Orthorhombic CuVOSe from first principles

This crystal was modelled from CuVSSe (Pmm2; itself a randomly generated crystal) by replacing S by O.

How was it computed?
We optimised the atoms and lattice with plane-wave PBEsol in VASP, keeping the symmetry. We then ran PBE+U (GPAW; U = 5.0 eV on Cu 3d, U = 3.25 eV on V 3d) on the result.

Computing times, on virtual CPUs of a shared server
Method | k-points | One run
PBEsol (VASP) | 10×10×7 | not given
PBE+U (GPAW) | 10×10×7 | 7.2 min on 2 CPUs
TPSS (VASP) | 10×10×7 | not given
One run is the wall time to compute the 4-atom cell from scratch, at fixed geometry with those k-points, plus any analysis of its bands, orbitals and charges, which differs between methods.

A machine-learned potential finds that this structure, once disturbed, distorts and gains at least 8 meV per atom. The density of states is a broadened average over interpolated bands, and can be 20% or more from the value at the Fermi level itself. The Fermi velocity is from interpolated bands, which at times puts it 10 to 20% too low. Bulk CuVOSe was computed with parallel spins. At its relaxed geometry under PBEsol, the lower of two antiparallel starts ends about 25 meV per magnetic atom higher, and no other order was tried.

Where are the atoms?
The crystal is orthorhombic (Pmm2). Its primitive cell in JSON:
{"lattice_angstrom": [[-3.5482, 0.0, 0.0], [0.0, -3.7588, 0.0], [0.0, 0.0, 4.3272]], "species": ["O", "V", "Cu", "Se"], "fractional": [[0.5, 0.0, 0.033], [0.5, 0.5, 0.9941], [0.0, 0.0, 0.2702], [0.0, 0.5, 0.5954]]}

What does the calculation predict?
Property | PBEsol | PBE+U
Formation energy (eV/atom) | −0.885 | n/a
Spin moment per atom (μB) | 0.42 | 0.50
Volume per atom (Å³) | 14.43 | n/a
Density of states at E_F (states/eV per atom) | 0.56 | 0.04
Mean Fermi velocity (10⁵ m/s) | 2.9 | n/a

It has no band gap in PBEsol, and the states at the Fermi level are mainly V d.